Relaxed structures: P42/mnm MgF2(100) on Cmce Ba5Sb4(100)

6 cells of MgF2(100) on 1 of Ba5Sb4(100), with [010] along [010]; the film is strained by +0.3% and −1.2% in the plane and +0.7% along its normal. The learned potential PET-MAD placed the film on the substrate, for up to three pairs of terminations. DFT then relaxed up to 6 Å on each side of the interface, with the rest of the substrate held and the rest of the film rigid, and the same atoms of each slab alone.

The interface (30 Ba, 96 F, 48 Mg and 24 Sb atoms), relaxed in r2SCAN+rVV10:
198
Lattice="9.0642 0 0 0 9.1066 0 0 0 57.6" pbc="T T F"
Sb 9.062 -0.001 6.554
Sb 4.533 4.553 6.558
Ba 2.857 1.688 7.447
Ba 1.677 6.245 7.448
Ba 7.39 2.866 7.453
Ba 6.205 7.418 7.453
Sb 1.018 3.528 9.949
Sb 5.549 1.024 9.952
Ba 4.533 4.554 10.044
Sb 8.053 5.58 9.951
Sb 3.52 8.085 9.956
Ba 9.063 9.105 10.043
Ba 2.992 1.511 12.591
Ba 7.524 3.042 12.591
Ba 1.54 6.064 12.591
Ba 6.072 7.596 12.591
Sb 0 0 13.527
Sb 4.532 4.553 13.527
Sb 4.532 0 15.357
Sb 0 4.553 15.357
Ba 7.524 1.511 16.293
Ba 2.992 3.042 16.293
Ba 6.072 6.064 16.293
Ba 1.54 7.596 16.293
Ba 4.532 0 18.895
Sb 1.024 1.03 18.895
Sb 5.556 3.524 18.895
Ba 0 4.553 18.895
Sb 3.509 5.583 18.895
Sb 8.041 8.077 18.895
Ba 7.524 1.511 21.497
Ba 2.992 3.042 21.497
Ba 6.072 6.064 21.497
Ba 1.54 7.596 21.497
Sb 4.532 0 22.433
Sb 0 4.553 22.433
Sb 0 0 24.263
Sb 4.532 4.553 24.263
Ba 2.992 1.511 25.199
Ba 7.524 3.042 25.199
Ba 1.54 6.064 25.199
Ba 6.072 7.596 25.199
Sb 5.546 1.034 27.829
Sb 1.014 3.521 27.829
Ba 4.516 4.613 27.77
Sb 8.041 5.565 27.819
Sb 3.508 8.097 27.82
Ba 9.049 9.049 27.77
Ba 2.911 1.597 30.339
Ba 7.442 2.959 30.335
Ba 1.467 6.021 30.583
Ba 5.999 7.644 30.585
Sb 4.592 4.619 31.153
Sb 0.06 9.046 31.154
F 8.036 5.226 32.489
F 3.507 8.455 32.488
F 2.633 2.159 32.862
F 7.168 2.412 32.86
F 2.15 5.497 33.08
F 6.679 8.181 33.081
Mg 7.896 0.718 33.635
Mg 3.364 3.853 33.635
Mg 7.965 6.845 33.749
Mg 3.432 6.834 33.751
Mg 3.432 0.745 33.904
Mg 7.963 3.827 33.903
F 4.393 2.292 34.619
F 8.925 2.28 34.619
F 4.283 5.335 34.694
F 8.815 8.344 34.695
F 8.835 5.354 34.785
F 4.302 8.325 34.786
F 2.046 0.735 35.219
F 6.612 0.79 35.174
F 2.08 3.783 35.175
F 6.578 3.837 35.218
F 6.605 6.748 35.208
F 2.072 6.93 35.208
Mg 1.159 2.292 36.099
Mg 5.691 2.281 36.099
Mg 1.212 5.337 36.091
Mg 5.643 5.317 36.143
Mg 5.745 8.342 36.091
Mg 1.111 8.362 36.143
F 0.241 0.791 37.02
F 4.795 0.76 37.005
F 0.262 3.812 37.005
F 4.773 3.781 37.019
F 0.27 6.825 37.043
F 4.803 6.854 37.042
F 2.52 2.284 37.526
F 7.052 2.29 37.526
F 2.544 5.323 37.519
F 7.077 8.357 37.519
F 7.033 5.316 37.551
F 2.501 8.364 37.551
Mg 3.427 0.769 38.443
Mg 7.96 0.769 38.443
Mg 3.427 3.805 38.443
Mg 7.96 3.805 38.443
Mg 3.427 6.84 38.443
Mg 7.96 6.84 38.443
F 4.329 2.284 39.346
F 8.861 2.284 39.346
F 4.329 5.319 39.346
F 8.861 5.319 39.346
F 4.329 8.355 39.346
F 8.861 8.355 39.346
F 2.063 0.769 39.849
F 6.596 0.769 39.849
F 2.063 3.805 39.849
F 6.596 3.805 39.849
F 2.063 6.84 39.849
F 6.596 6.84 39.849
Mg 1.161 2.289 40.751
Mg 5.694 2.289 40.751
Mg 1.161 5.324 40.751
Mg 5.694 5.324 40.751
Mg 1.161 8.36 40.751
Mg 5.694 8.36 40.751
F 0.258 0.773 41.654
F 4.79 0.773 41.654
F 0.258 3.809 41.654
F 4.79 3.809 41.654
F 0.258 6.845 41.654
F 4.79 6.845 41.654
F 2.526 2.29 42.156
F 7.058 2.29 42.156
F 2.526 5.325 42.156
F 7.058 5.325 42.156
F 2.526 8.361 42.156
F 7.058 8.361 42.156
Mg 3.427 0.769 43.062
Mg 7.96 0.769 43.062
Mg 3.427 3.805 43.062
Mg 7.96 3.805 43.062
Mg 3.427 6.84 43.062
Mg 7.96 6.84 43.062
F 4.329 2.284 43.965
F 8.861 2.284 43.965
F 4.329 5.319 43.965
F 8.861 5.319 43.965
F 4.329 8.355 43.965
F 8.861 8.355 43.965
F 2.063 0.769 44.468
F 6.596 0.769 44.468
F 2.063 3.805 44.468
F 6.596 3.805 44.468
F 2.063 6.84 44.468
F 6.596 6.84 44.468
Mg 1.161 2.289 45.37
Mg 5.694 2.289 45.37
Mg 1.161 5.324 45.37
Mg 5.694 5.324 45.37
Mg 1.161 8.36 45.37
Mg 5.694 8.36 45.37
F 0.241 0.77 46.262
F 4.773 0.77 46.262
F 0.241 3.805 46.262
F 4.773 3.805 46.262
F 0.241 6.841 46.262
F 4.773 6.841 46.262
F 2.5 2.288 46.812
F 7.032 2.288 46.812
F 2.5 5.323 46.812
F 7.032 5.323 46.812
F 2.5 8.359 46.812
F 7.032 8.359 46.812
Mg 3.431 0.77 47.695
Mg 7.963 0.77 47.695
Mg 3.431 3.805 47.695
Mg 7.963 3.805 47.695
Mg 3.431 6.841 47.695
Mg 7.963 6.841 47.695
F 4.386 2.287 48.56
F 8.918 2.287 48.56
F 4.386 5.323 48.56
F 8.918 5.323 48.56
F 4.386 8.358 48.56
F 8.918 8.358 48.56
F 2.178 0.771 49.206
F 6.71 0.771 49.206
F 2.178 3.806 49.206
F 6.71 3.806 49.206
F 2.178 6.842 49.206
F 6.71 6.842 49.206
Mg 1.106 2.287 50.046
Mg 5.638 2.287 50.046
Mg 1.106 5.323 50.046
Mg 5.638 5.323 50.046
Mg 1.106 8.358 50.046
Mg 5.638 8.358 50.046
F 0.489 0.769 51.016
F 5.021 0.769 51.016
F 0.489 3.805 51.016
F 5.021 3.805 51.016
F 0.489 6.84 51.016
F 5.021 6.84 51.016

The strained slab of P42/mnm MgF2(100) alone (96 F and 48 Mg atoms), relaxed in r2SCAN+rVV10:
144
Lattice="9.0642 0 0 0 9.1066 0 0 0 32" pbc="T T F"
F 2.724 2.288 6.908
F 7.255 2.287 6.908
F 2.723 5.323 6.908
F 7.255 5.323 6.908
F 2.724 8.359 6.908
F 7.255 8.358 6.908
Mg 3.355 0.77 7.858
Mg 7.887 0.77 7.858
Mg 3.355 3.805 7.858
Mg 7.887 3.805 7.858
Mg 3.355 6.841 7.858
Mg 7.887 6.841 7.858
F 4.431 2.288 8.695
F 8.963 2.288 8.695
F 4.431 5.323 8.695
F 8.963 5.323 8.695
F 4.431 8.359 8.695
F 8.963 8.359 8.695
F 2.108 0.77 9.347
F 6.641 0.77 9.348
F 2.108 3.805 9.347
F 6.64 3.805 9.347
F 2.108 6.841 9.347
F 6.64 6.841 9.348
Mg 1.151 2.287 10.204
Mg 5.684 2.288 10.204
Mg 1.151 5.323 10.204
Mg 5.684 5.323 10.204
Mg 1.151 8.359 10.203
Mg 5.684 8.359 10.204
F 0.218 0.77 11.089
F 4.75 0.77 11.089
F 0.218 3.805 11.089
F 4.75 3.805 11.089
F 0.218 6.841 11.089
F 4.751 6.841 11.089
F 2.489 2.288 11.646
F 7.021 2.288 11.646
F 2.488 5.324 11.646
F 7.02 5.324 11.646
F 2.488 8.359 11.646
F 7.02 8.359 11.646
Mg 3.411 0.77 12.536
Mg 7.943 0.77 12.536
Mg 3.411 3.806 12.536
Mg 7.943 3.806 12.536
Mg 3.411 6.842 12.536
Mg 7.943 6.842 12.536
F 4.313 2.285 13.44
F 8.845 2.285 13.44
F 4.313 5.32 13.44
F 8.845 5.32 13.44
F 4.313 8.356 13.44
F 8.845 8.356 13.44
F 2.047 0.77 13.942
F 6.579 0.77 13.942
F 2.047 3.806 13.942
F 6.579 3.806 13.942
F 2.047 6.841 13.942
F 6.579 6.841 13.942
Mg 1.145 2.29 14.845
Mg 5.677 2.29 14.845
Mg 1.145 5.326 14.845
Mg 5.677 5.326 14.845
Mg 1.145 8.361 14.845
Mg 5.677 8.361 14.845
F 0.242 0.775 15.748
F 4.774 0.775 15.748
F 0.242 3.81 15.748
F 4.774 3.81 15.748
F 0.242 6.846 15.748
F 4.774 6.846 15.748
F 2.51 2.291 16.25
F 7.042 2.291 16.25
F 2.51 5.326 16.25
F 7.042 5.326 16.25
F 2.51 8.362 16.25
F 7.042 8.362 16.25
Mg 3.411 0.77 17.155
Mg 7.943 0.77 17.155
Mg 3.411 3.806 17.155
Mg 7.943 3.806 17.155
Mg 3.411 6.842 17.155
Mg 7.943 6.842 17.155
F 4.313 2.285 18.059
F 8.845 2.285 18.059
F 4.313 5.32 18.059
F 8.845 5.32 18.059
F 4.313 8.356 18.059
F 8.845 8.356 18.059
F 2.047 0.77 18.561
F 6.579 0.77 18.561
F 2.047 3.806 18.561
F 6.579 3.806 18.561
F 2.047 6.841 18.561
F 6.579 6.841 18.561
Mg 1.145 2.29 19.463
Mg 5.677 2.29 19.463
Mg 1.145 5.326 19.463
Mg 5.677 5.326 19.463
Mg 1.145 8.361 19.463
Mg 5.677 8.361 19.463
F 0.225 0.771 20.356
F 4.757 0.771 20.356
F 0.225 3.807 20.356
F 4.757 3.807 20.356
F 0.225 6.842 20.356
F 4.757 6.842 20.356
F 2.483 2.289 20.906
F 7.016 2.289 20.906
F 2.483 5.324 20.906
F 7.016 5.324 20.906
F 2.483 8.36 20.906
F 7.016 8.36 20.906
Mg 3.414 0.771 21.788
Mg 7.947 0.771 21.788
Mg 3.414 3.807 21.788
Mg 7.947 3.807 21.788
Mg 3.414 6.842 21.788
Mg 7.947 6.842 21.788
F 4.369 2.288 22.654
F 8.901 2.288 22.654
F 4.369 5.324 22.654
F 8.901 5.324 22.654
F 4.369 8.359 22.654
F 8.901 8.359 22.654
F 2.161 0.772 23.3
F 6.693 0.772 23.3
F 2.161 3.807 23.3
F 6.693 3.807 23.3
F 2.161 6.843 23.3
F 6.693 6.843 23.3
Mg 1.089 2.288 24.14
Mg 5.622 2.288 24.14
Mg 1.089 5.324 24.14
Mg 5.622 5.324 24.14
Mg 1.089 8.36 24.14
Mg 5.622 8.36 24.14
F 0.472 0.77 25.11
F 5.005 0.77 25.11
F 0.472 3.806 25.11
F 5.005 3.806 25.11
F 0.472 6.841 25.11
F 5.005 6.841 25.11
